Relaxed point defects in LaInS2 (P63/mmc)

Each is one defect in a periodic cell, named by the atoms that it adds and removes. Nearby atoms may have rearranged, and its site needn't be the most stable one. Unless it was free, the lattice is the bulk crystal's, which may come from another functional.

One S vacancy (In18La18S35), relaxed in r2SCAN+rVV10:
71
Lattice="-12.6448 0 0 6.3224 -10.9507 0 0 0 14.838" pbc="T T T"
La 0 -7.312 0.202
La -10.527 -3.645 0.202
La -2.117 -3.645 0.202
S -6.322 -1.217 1.55
S -2.248 -8.544 1.577
S 2.248 -8.544 1.577
S -8.336 -4.975 1.577
S -4.308 -4.975 1.577
S -10.584 -1.082 1.577
S -2.061 -1.082 1.577
S 0 -4.867 1.684
In -4.648 -9.484 3.062
In 4.648 -9.484 3.062
In -6.322 -6.584 3.062
In 0 -9.674 3.828
In -8.482 -2.464 3.828
In -4.163 -2.464 3.828
In -2.17 -6.12 3.927
In 2.17 -6.12 3.927
In 0 -2.361 3.927
S -6.322 -1.217 5.781
S -2.044 -8.464 5.912
S 2.044 -8.464 5.912
S -8.508 -4.839 5.912
S -4.137 -4.839 5.912
S -10.552 -1.298 5.912
S -2.093 -1.298 5.912
S -6.322 -8.517 6.049
S 0 -4.867 5.973
La -6.322 -10.942 7.432
La -2.124 -10.941 7.35
La 2.124 -10.941 7.35
La -8.422 -7.305 7.432
La -4.223 -7.305 7.432
La -6.322 -3.669 7.35
La 0 -7.288 7.548
La -2.097 -3.656 7.548
La 2.097 -3.656 7.548
S -4.155 -9.768 9.009
S 0 -9.81 8.999
S 4.155 -9.768 9.009
S -6.322 -6.015 9.009
S -8.364 -2.395 8.999
S -4.281 -2.395 8.999
S -2.152 -6.11 9.083
S 2.152 -6.11 9.083
S 0 -2.382 9.083
In -6.322 -1.217 10.981
In -6.322 -8.517 11.112
In -2.067 -8.544 11.076
In 2.067 -8.544 11.076
In -8.427 -4.819 11.076
In -4.218 -4.819 11.076
In -10.494 -1.239 11.076
In -2.151 -1.239 11.076
In 0 -4.867 11.432
S -4.235 -9.722 13.25
S 4.235 -9.722 13.25
S -6.322 -6.107 13.25
S 0 -9.652 13.366
S -2.017 -6.031 13.386
S 2.017 -6.031 13.386
S -8.501 -2.474 13.366
S -4.144 -2.474 13.366
S 0 -2.538 13.386
La -4.148 -7.262 14.684
La 4.148 -7.262 14.684
La 0 -0.077 14.684
La -6.322 -3.637 14.832
La -8.419 -0.007 14.832
La -4.226 -0.007 14.832
